Relaxed structures: amorphous Zn19Te81 oxide

A learned potential made each cell by melting and quenching, and DFT then relaxed it at 0 K.

A cell of the glass, with its volume free (O65Te29Zn7), relaxed in r2SCAN+rVV10:
101
Lattice="11.4562 0 0 0 11.4562 0 0 0 11.4562" pbc="T T T"
Te 8.513 4.599 0.047
Te 7.321 8.272 0.157
O 0.664 1.857 0.4
O 1.545 5.221 0.494
Te 6.85 0.857 0.557
O 6.845 3.925 0.553
O 9.518 2.879 0.714
Te 2.087 9.227 0.69
O 9.742 0.123 0.806
O 6.047 10.658 0.781
O 9.834 8.382 0.876
Te 4.919 3.803 1.342
O 2.878 11.044 1.333
O 4.575 5.855 1.43
O 5.573 1.814 1.659
O 9.044 5.341 1.7
O 0.261 6.777 1.919
O 6.791 7.629 1.855
O 0.545 9.465 2.192
O 3.044 3.758 2.307
Zn 1.99 5.644 2.47
Te 4.805 7.412 2.495
O 7.757 0.65 2.606
Te 10.589 8.303 2.625
Te 9.62 0.463 2.76
Te 3.942 11.125 2.922
O 5.629 3.992 3.104
O 9.56 10.081 3.197
O 3.547 1.434 3.314
Te 1.864 2.592 3.32
Te 10.078 4.213 3.266
O 3.003 7.052 3.37
O 8.268 3.345 3.592
O 0.955 4.434 3.618
O 2.65 10.242 3.964
Te 6.619 2.626 4.074
O 5.503 6.708 4.077
O 9.778 5.723 4.25
O 5.18 9.462 4.848
Te 6.988 9.895 4.833
O 0.672 0.636 4.936
O 10.8 3.047 4.922
O 7.752 8.116 4.944
O 9.144 0.745 5
Te 7.32 6.199 5.007
O 2.447 2.856 5.1
Te 0.982 10.237 5.175
O 1.162 7.568 5.329
O 3.025 5.318 5.401
Te 2.967 7.198 5.513
O 6.373 3.756 5.55
Zn 1.189 4.395 5.708
O 4.366 0.56 5.98
Te 10.406 1.611 6.096
Zn 4.617 4.471 6.069
Te 10.333 7.216 6.3
O 5.972 6.18 6.476
Zn 4.309 10.119 6.548
O 11.302 5.612 6.616
O 8.544 6.326 6.609
O 2.243 10.163 6.607
O 6.953 10.299 6.651
Te 3.017 1.542 6.818
O 9.025 2.965 6.918
O 11.149 10.401 6.887
O 4.065 3.065 7.245
O 0.727 3.483 7.508
O 2.598 6.663 7.548
O 8.685 0.588 8.045
O 10.394 7.764 8.045
Te 7.703 2.409 8.149
Te 8.642 10.138 8.077
O 4.634 9.062 8.162
Te 11.007 4.607 8.412
Te 6.653 6.267 8.352
O 7.274 4.539 8.51
Te 0.61 10.038 8.545
O 3.795 0.982 8.649
O 4.914 5.702 8.843
O 1.063 0.342 8.951
Te 2.999 6.163 9.286
O 0.73 5.832 9.377
O 10.261 10.203 9.435
O 2.861 4.29 9.514
O 7.447 9.87 9.46
Te 4.465 2.506 9.588
O 8.563 2.66 9.755
Te 4.956 9.897 9.803
O 11.288 3.501 10.137
O 5.798 1.297 10.358
O 3.156 9.579 10.436
O 5.535 8.272 10.747
Zn 1.904 0.607 10.783
Te 10.466 1.823 10.882
O 3.166 2.11 10.943
O 7.617 6.558 10.856
Zn 1.689 3.5 10.992
O 1.009 7.881 10.964
O 0.913 10.399 11.257
Te 0.084 6.323 11.435
Zn 10.427 9.995 11.397

A cell of the glass, with its volume free (O65Te29Zn7), relaxed in r2SCAN+rVV10:
101
Lattice="11.5783 0 0 0 11.5783 0 0 0 11.5783" pbc="T T T"
O 10.682 3.472 0.074
O 3.59 8.273 0.119
O 6.834 8.339 0.332
Te 5.494 1.282 0.521
O 1.43 4.595 0.627
O 5.79 5.481 0.63
Te 10.873 8.308 0.581
Te 8.374 2.678 0.82
O 8.786 5.57 0.776
Zn 5.202 7.395 0.828
Zn 2.444 9.664 0.805
Te 0.037 0.224 0.863
Te 7.372 10.011 0.947
Te 11.11 4.992 1.076
O 5.645 10.746 1.109
O 1.861 11.43 1.054
Te 2.647 3.223 1.406
O 7.217 1.197 1.452
O 10.909 10.165 1.605
O 4.548 1.98 1.956
O 9.624 1.938 2.229
Te 7.559 5.647 2.186
O 11.338 7.452 2.181
Te 2.552 6.991 2.3
O 7.492 3.759 2.404
O 3.128 4.448 2.72
O 4.401 7.1 2.669
O 2.266 8.826 2.739
O 7.654 9.377 2.721
O 0.299 3.55 3.352
O 9.053 5.644 3.493
Te 10.293 2.713 3.888
O 11.285 0.999 4.012
O 1.755 6.513 3.994
O 4.819 10.242 4.045
Zn 11.335 7.402 4.127
Te 8.914 10.173 4.073
Te 3.526 0.295 4.174
Zn 1.811 4.467 4.208
O 9.589 8.502 4.443
O 6.564 5.208 4.722
Zn 2.286 8.939 4.718
O 2.4 1.968 4.94
O 4.711 3.511 4.986
O 6.205 7.773 4.988
Te 6.668 3.337 5.108
O 2.249 10.846 5.108
Te 4.73 6.452 5.198
O 7.488 10.213 5.317
Te 8.773 6.072 5.411
O 10.661 6.099 5.511
O 4.621 0.869 5.608
Te 5.578 9.51 5.618
O 3.841 8.217 5.686
O 0.575 8.504 5.675
Te 0 0.613 5.896
O 8.622 4.193 5.907
O 10.296 10.81 5.875
O 2.409 4.324 6.031
O 10.361 2.068 6.121
Te 3.516 2.733 6.293
O 6.452 2.994 6.962
O 5.057 5.997 6.964
Te 10.899 8.751 7.071
Te 1.065 5.8 7.228
Zn 9.515 3.303 7.529
O 11.554 4.315 7.702
O 8.456 6.484 7.735
O 2.292 0.581 7.908
Te 6.559 1.126 7.931
Zn 6.404 6.681 8.051
O 11.529 7.235 8.136
O 0.284 10.015 8.087
Te 2.456 10.12 8.126
O 6.479 8.597 8.223
O 4.499 10.58 8.265
O 8.316 1.748 8.475
O 2.093 2.892 8.761
O 2.077 5.627 8.792
O 10.865 2.018 8.913
O 2.946 8.295 8.963
O 5.363 1.858 9.086
O 9.343 4.267 9.255
Te 9.746 0.512 9.521
Te 8.866 6.019 9.536
Te 5.629 9.656 9.482
O 6.911 11.063 9.47
Te 2.736 1.226 9.678
Te 0.463 3.441 9.675
O 6.972 5.716 9.717
O 2.351 10.759 9.935
O 4.413 6.365 10.156
Te 2.631 7.052 10.337
Te 5.348 4.587 10.6
O 11.14 11.195 10.669
O 1.18 1.791 10.757
O 8.982 1.058 11.117
O 11.185 6.336 11.309
O 6.424 2.979 11.491
O 3.715 3.637 11.463
O 0.955 8.678 11.455

A cell of the glass, with its volume free (O65Te29Zn7), relaxed in r2SCAN+rVV10:
101
Lattice="11.5904 0 0 0 11.5904 0 0 0 11.5904" pbc="T T T"
O 7.161 8.261 0.063
Te 2.375 8.894 0.181
Te 2.429 0.658 0.257
O 11.476 10.397 0.272
O 7.345 1.606 0.365
O 4.684 3.868 0.592
O 1.782 5.065 0.841
O 5.61 6.522 0.833
O 9.605 7.715 0.816
Te 8.974 2.423 0.857
Te 7.51 6.309 0.931
Te 11.195 6.774 0.866
O 2.28 2.478 1.061
Te 3.79 5.657 1.118
Zn 7.696 11.275 1.05
O 5.759 10.968 1.154
O 2.94 7.487 1.308
O 11.387 3.32 1.371
O 9.489 0.404 1.521
O 7.094 4.465 1.969
Te 10.701 10.54 1.982
Te 5.655 9.412 2.188
O 10.623 5.62 2.33
O 3.441 10.343 2.32
O 0.497 0.192 2.492
O 7.506 9.645 2.529
Te 5.54 1.868 2.595
O 0.619 8.832 2.681
O 7.691 6.773 2.785
Te 0.237 4.241 3.175
O 7.042 0.96 3.314
O 4.242 1.09 3.722
O 11.033 2.541 3.803
Te 7.043 4.845 3.816
O 5.752 3.293 3.916
Zn 8.177 8.391 3.868
O 5.46 5.927 3.988
O 5.336 10.075 4.092
Te 3.526 10.68 4.136
O 10.258 0.135 4.379
Te 0.419 0.876 4.391
Te 0.97 8.523 4.488
O 2.885 8.749 4.492
O 1.948 3.054 4.678
O 9.863 8.951 4.669
O 10.774 4.848 4.769
O 8.339 2.538 5.023
O 0.701 10.254 5.165
O 8.022 10.879 5.193
Te 7.241 1.076 5.386
O 7.039 7.819 5.384
O 3.459 5.149 5.567
Zn 10.022 3.007 5.75
Te 3.266 3.257 5.93
Te 4.99 6.319 5.868
Te 9.798 10.369 5.895
O 11.284 1.522 6.345
O 6.124 4.927 6.416
Te 0.241 5.381 6.503
O 10.891 6.993 6.98
Te 6.819 8.888 6.953
O 8.393 0.908 7.111
O 10.632 4.167 7.245
O 8.66 9.164 7.277
O 2.102 3.645 7.351
O 1.97 0.465 7.488
O 1.292 8.718 7.654
O 6.492 7.236 7.868
Te 0.495 1.415 8.119
Zn 7.183 5.151 8.056
O 3.929 6.276 8.16
Zn 2.265 10.282 8.175
O 4.194 9.786 8.308
O 5.995 1.319 8.532
O 0.956 5.903 8.537
O 8.138 3.256 8.616
Te 0.189 7.671 8.706
O 11.069 11.547 8.738
Zn 2.66 4.946 8.799
Te 7.798 1.35 8.87
O 8.71 5.808 9.092
O 6.748 9.547 9.32
O 5.888 5.076 9.609
Te 5.033 6.761 9.622
Te 9.628 4.332 9.735
O 3.106 3.44 9.935
Te 4.75 10.515 9.924
O 2.775 10.904 10.181
O 1.59 7.948 10.338
Te 8.277 8.901 10.27
Te 4.851 3.02 10.512
Zn 10.628 0.085 10.653
O 1.058 1.296 10.741
O 3.617 5.975 10.796
O 9.954 1.91 10.904
O 10.856 5.631 10.984
O 8.708 10.573 10.975
O 4.23 8.979 11.086
O 4.15 1.298 11.172
O 8.526 4.047 11.276
Te 1.091 3.503 11.542

A cell of the glass, with its volume free (O64Te29Zn6), relaxed in r2SCAN+rVV10:
99
Lattice="11.5764 0 0 0 11.5764 0 0 0 11.5764" pbc="T T T"
O 5.343 0.984 0.362
O 10.074 6.063 0.382
O 6.408 8.136 0.592
O 1.169 5.009 0.888
O 3.857 9.634 1.041
O 7.542 2.588 1.096
Te 4.53 7.674 1.073
O 3.422 2.809 1.175
Te 0.838 6.906 1.222
O 7.207 10.685 1.238
O 2.349 0.356 1.272
Te 5.99 4.001 1.318
O 9.961 1.597 1.531
Te 7.993 8.967 1.463
O 7.535 5.081 1.629
O 4.82 5.644 1.643
Te 9.089 3.537 1.708
Te 2.099 10.155 1.698
O 2.61 7.162 2.033
O 9.818 10.328 1.951
Te 1.721 2.684 2.261
Te 9.182 0.335 2.706
O 5.157 8.034 2.858
O 11.195 3.66 2.972
Zn 3.449 5.521 3.051
O 0.35 6.446 3.09
O 5.77 3.592 3.179
O 2.29 4.088 3.389
O 8.559 2.976 3.513
O 3.067 10.198 3.527
Te 4.567 11.424 3.517
O 2.392 1.529 3.62
O 9.406 5.527 3.577
O 6.453 1.077 3.993
O 10.597 0.61 4.058
Te 11.158 5.082 4.163
Te 7.778 6.569 4.288
O 5.739 10.196 4.358
Te 6.97 2.775 4.591
O 4.251 6.216 4.666
Te 4.649 8.094 4.764
O 3.996 0.402 5.265
O 9.077 7.53 5.273
O 6.427 7.762 5.349
Zn 7.092 11.285 5.429
Te 3.03 2.177 5.452
O 7.447 5.178 5.496
O 8.361 1.462 5.614
O 8.739 10.254 5.558
O 10.591 3.052 5.695
O 1.686 8.002 5.783
Te 0.683 9.504 5.766
Te 10.209 1.25 5.865
O 1.458 1.376 6.048
O 2.11 3.93 6.48
Te 2.952 5.697 6.741
O 10.783 8.667 6.788
Te 8.877 8.874 6.789
O 6.293 0.426 7.028
Zn 0.262 3.713 7.028
Zn 6.476 5.321 7.144
O 11.129 5.504 7.202
O 4.236 7.566 7.232
O 4.534 4.774 7.26
O 1.339 10.368 7.304
O 3.728 1.623 7.523
Te 4.706 11.395 7.701
Zn 1.583 0.794 7.897
O 6.693 3.551 8.084
O 9.219 10.51 8.289
O 0.381 2.339 8.378
Zn 4.7 3.132 8.36
O 6.727 6.764 8.407
O 5.919 9.518 8.42
O 2.232 5.784 8.532
Te 0 6.55 8.638
O 9.262 2.336 8.65
Te 5.236 7.818 8.801
O 9.7 6.8 9.212
O 5.125 0.49 9.447
O 11.36 9.482 9.445
Te 7.69 2.811 9.524
O 2.228 11.41 9.46
Te 1.682 9.628 9.561
O 0.193 4.974 9.823
O 11.106 0.531 10.036
Te 9.831 10.604 10.036
Te 11.118 2.451 10.057
O 4.377 3.14 10.255
O 8.54 4.367 10.301
O 7.78 0.27 10.378
Te 1.984 4.926 10.633
O 1.319 2.791 10.826
Te 8.692 6.344 10.8
O 1.76 6.858 10.912
Te 6.193 11.098 10.975
Te 3.604 1.662 11.157
O 8.856 8.621 11.411
O 1.415 9.637 11.442

A cell of the glass, with its volume free (O65Te29Zn7), relaxed in r2SCAN+rVV10:
101
Lattice="11.6499 0 0 0 11.6499 0 0 0 11.6499" pbc="T T T"
O 3.06 10.142 0.087
O 7.646 2.279 0.312
Te 2.995 6.656 0.56
O 9.861 6.414 0.683
Te 7.783 9.17 0.7
Te 6.934 3.925 0.81
O 7.589 11.162 0.961
Te 1.711 3.591 1.054
O 1.492 5.578 1.116
O 2.795 1.553 1.544
O 11.522 3.496 1.457
O 9.874 0.686 1.734
O 2.116 8.028 1.845
Zn 10.471 5.082 1.915
O 4.726 8.886 1.994
Te 3.06 9.67 2.116
Te 8.015 0.881 2.187
O 6.147 3.391 2.468
O 8.873 4.103 2.502
O 8.861 8.842 2.481
Te 0.038 0.833 2.6
Te 10.756 8.408 2.71
O 5.709 6.191 2.841
O 2.183 3.71 2.939
O 4.579 11.565 2.944
O 0.062 10.705 2.985
Te 3.636 1.543 3.214
O 10.753 6.52 3.155
Zn 5.164 7.869 3.647
O 7.809 11.512 3.78
Te 5.414 4.734 3.953
O 2.095 0.828 4.091
O 10.792 1.569 4.169
Te 8.679 3.471 4.272
O 3.33 8.769 4.326
Zn 5.929 11.14 4.306
Te 1.166 4.725 4.443
O 10.602 8.647 4.539
O 6.205 9.197 4.646
O 2.737 5.686 4.725
O 7.131 4.499 4.821
O 8.155 7.128 4.944
Zn 10.039 6.571 5.052
Te 8.081 8.954 5.074
O 9.88 4.541 5.155
Te 10.076 0.191 5.498
O 5.182 6.18 5.464
O 5.17 0.717 5.633
O 1.482 3.416 5.734
Zn 1.64 1.474 5.866
O 0.205 6.258 5.965
Te 3.22 9.282 6.127
O 4.716 3.42 6.254
O 9.054 1.484 6.366
O 1.396 9.389 6.423
O 0.022 0.513 6.466
Te 3.786 5.644 6.633
Te 5.793 2.013 6.838
O 3.247 7.528 6.94
O 7.684 8.944 7.012
O 10.191 7.933 7.241
O 2.565 0.396 7.262
O 9.673 10.79 7.413
Zn 0.545 10.645 7.614
Te 0.281 6.901 7.723
O 1.568 5.289 8.235
Zn 8.915 0.879 8.304
Te 0.42 3.784 8.311
O 4.908 5.954 8.298
Te 9.167 9.175 8.274
O 4.746 1.625 8.419
O 10.759 5.527 8.399
O 7.717 6.263 8.423
Te 8.352 4.397 8.499
O 7.134 0.116 8.564
O 2.151 2.783 8.595
Te 2.897 1.068 8.958
O 6.76 3.592 9.02
O 9.581 2.572 9.08
O 11.129 9.611 9.166
Te 6.207 7.177 9.3
O 1.06 11.511 9.313
O 4.598 10.581 9.352
Te 4.679 4.334 9.926
Te 3.207 9.142 10.126
Te 6.139 11.471 10.111
O 9.904 0.333 10.154
O 0.098 3.624 10.218
O 8.916 4.887 10.312
O 5.859 5.731 10.541
O 6.982 9.835 10.497
Te 9.463 6.792 10.604
O 4.605 8.003 10.606
Te 11.44 10.914 10.644
O 3.175 5.143 10.788
Te 10.346 2.324 10.905
O 7.642 7.317 10.901
O 2.045 7.639 10.869
O 0.235 1.224 11.362
O 9.446 9.117 11.498
O 5.218 3.495 11.615

A cell of the glass, with its volume free (O65Te29Zn7), relaxed in r2SCAN+rVV10:
101
Lattice="11.6418 0 0 0 11.6418 0 0 0 11.6418" pbc="T T T"
Te 6.245 3.181 0.108
O 10.029 9.501 0.238
O 6.881 1.611 0.852
O 9.617 2.235 1.023
Te 1.396 2.554 1.018
O 10.487 4.654 0.966
O 0.928 9.54 1.148
O 4.997 11.304 1.059
O 7.705 4.296 1.199
O 3.182 2.018 1.453
O 1.72 4.333 1.498
Te 8.597 0.666 1.625
O 3.266 6.863 1.558
Te 11.626 6.038 1.817
O 10.154 7.248 1.883
Te 3.275 0.018 1.983
Te 10.852 9.69 1.985
Te 9.192 3.742 2.174
Zn 2.265 8.414 2.223
O 10.464 11.6 2.17
Te 3.935 5.194 2.262
O 8.329 8.84 2.578
O 3.497 9.694 2.955
O 8.278 1.758 3.176
O 5.46 5.994 3.16
Te 6.444 9.332 3.261
O 0.746 7.942 3.352
O 4.294 0.467 3.483
O 5.341 3.007 3.497
O 11.302 5.23 3.46
Te 8.718 7.139 3.467
O 1.54 11.289 3.484
Zn 6.353 1.193 3.727
O 1.184 2.362 3.847
O 7.12 10.992 3.76
O 2.999 5.064 3.857
Zn 1.214 4.296 4.165
Te 0.444 0.752 4.518
O 7.129 7.967 4.501
O 9.907 7.716 4.784
Te 3.469 10.21 4.834
O 5.151 9.331 4.943
Te 4.407 2.744 5.093
O 7.532 5.42 5.056
Te 5.83 6.054 5.141
Te 0.403 8.125 5.209
O 2.363 8.724 5.397
O 11.388 9.89 5.355
O 5.741 1.531 5.682
O 10.311 3.21 5.94
O 1.63 0.651 6.035
O 5.095 4.33 5.965
O 0.953 4.811 6.016
Te 9.076 1.912 6.482
O 10.385 0.625 6.738
Zn 10.069 10.244 7.011
Te 0.52 3.418 7.122
O 8.152 10.826 7.112
Te 6.313 10.766 7.229
Te 9.671 6.683 7.524
O 8.098 7.781 7.527
O 5.754 6.594 7.584
O 10.696 8.389 7.627
O 3.424 10.83 7.649
Te 1.606 10.898 7.574
O 3.881 2.166 8.074
O 8.178 5.04 8.168
O 8.95 2.387 8.367
O 10.97 4.287 8.359
O 1.852 4.139 8.473
O 6.191 0.38 8.618
Te 5.648 2.453 8.553
Te 4.065 5.776 8.569
O 6.178 9.297 8.588
O 0.897 6.675 8.652
O 1.244 0.723 8.785
Te 6.729 7.493 8.911
O 10.66 10.734 9.015
O 5.176 4.445 9.223
Te 9.133 4.056 9.417
O 9.871 6.527 9.41
O 1.56 9.378 9.393
Zn 2.854 1.707 9.663
Te 0.103 8.153 9.694
Te 11.012 0.738 9.841
O 4.708 7.17 9.763
Te 1.088 5.155 9.925
O 7.399 3.341 10.255
O 2.945 5.523 10.3
O 5.188 2.053 10.388
Te 8.692 10.047 10.591
O 3.178 0.037 10.697
O 9.139 0.254 10.831
O 1.716 2.837 10.821
Te 4.745 10.623 10.927
O 1.126 7.219 11.096
Zn 1.673 10.39 11.129
Zn 3.202 7.368 11.215
O 0.326 0.17 11.317
O 3.556 9.273 11.571
O 7.171 10.042 11.615
